Relaxed surfaces of Ti2NbGe2 (P4/mbm)

Miller indices refer to the conventional cell with roughly a = 6.9 Å, c = 3.5 Å. A slab's termination, or an adsorbate's site, needn't be the most stable one. Unless it was free, the lattice is the bulk crystal's, which may come from another functional.

A (201) slab (16 Ge, 8 Nb and 16 Ti atoms), relaxed in r2SCAN:
40
Lattice="6.8218 0 0 0 9.7328 0 0 0 23.3508" pbc="T T F"
Ge 4.335 4.279 7.258
Ge 5.898 9.145 7.258
Ti 4.556 1.503 7.836
Ti 5.677 6.37 7.836
Nb 6.775 3.834 8.207
Nb 3.458 8.7 8.207
Ge 2.478 3.046 8.432
Ge 0.933 7.912 8.432
Ti 1.178 0.813 8.491
Ti 2.233 5.68 8.491
Ge 5.958 1.959 9.856
Ge 4.275 6.826 9.856
Ti 4.512 4.11 10.078
Ti 5.72 8.977 10.078
Nb 3.404 1.311 10.418
Nb 0.007 6.177 10.418
Ti 1.197 3.398 10.802
Ti 2.214 8.264 10.802
Ge 0.888 0.708 11.128
Ge 2.523 5.574 11.128
Ge 5.933 4.413 12.223
Ge 4.299 9.28 12.223
Ti 5.625 1.723 12.549
Ti 4.608 6.589 12.549
Nb 3.418 3.81 12.933
Nb 6.815 8.677 12.933
Ti 2.31 1.011 13.273
Ti 1.101 5.877 13.273
Ge 0.864 3.162 13.495
Ge 2.547 8.028 13.495
Ge 4.344 2.075 14.919
Ti 5.644 4.308 14.86
Ge 5.889 6.942 14.919
Ti 4.588 9.174 14.86
Nb 0.047 1.287 15.144
Nb 3.364 6.154 15.144
Ti 2.266 3.618 15.515
Ti 1.145 8.484 15.515
Ge 2.487 0.842 16.093
Ge 0.924 5.708 16.093

A (201) slab with H added as an adsorbate (16 Ge, 1 H, 8 Nb and 16 Ti atoms), relaxed in r2SCAN with the first 20 atoms held:
41
Lattice="6.8218 0 0 0 9.7328 0 0 0 23.3508" pbc="T T F"
Ge 4.335 4.279 6.008
Ge 5.898 9.145 6.008
Ti 4.556 1.503 6.586
Ti 5.677 6.37 6.586
Nb 6.775 3.834 6.957
Nb 3.458 8.7 6.957
Ti 1.178 0.813 7.241
Ge 2.478 3.046 7.182
Ti 2.233 5.68 7.241
Ge 0.933 7.912 7.182
Ge 5.958 1.959 8.606
Ge 4.275 6.826 8.606
Ti 4.512 4.11 8.828
Ti 5.72 8.977 8.828
Nb 3.404 1.311 9.168
Nb 0.007 6.177 9.168
Ti 1.197 3.398 9.552
Ti 2.214 8.264 9.552
Ge 0.888 0.708 9.878
Ge 2.523 5.574 9.878
Ge 5.935 4.417 10.969
Ge 4.298 9.283 10.988
Ti 5.632 1.726 11.301
Ti 4.597 6.59 11.293
Nb 3.42 3.817 11.685
Nb 6.814 8.675 11.678
Ti 2.315 1.019 12.018
Ti 1.103 5.893 12.02
Ge 0.872 3.177 12.225
Ge 2.544 8.045 12.274
Ti 5.669 4.287 13.607
Ge 5.885 6.903 13.629
Ti 4.629 9.167 13.646
Ge 4.327 2.079 13.657
Nb 0.033 1.312 13.905
Nb 3.368 6.127 13.873
Ti 2.242 3.601 14.269
Ti 1.068 8.504 14.262
Ge 2.485 0.841 14.831
Ge 0.936 5.716 14.846
H 6.241 9.495 14.882
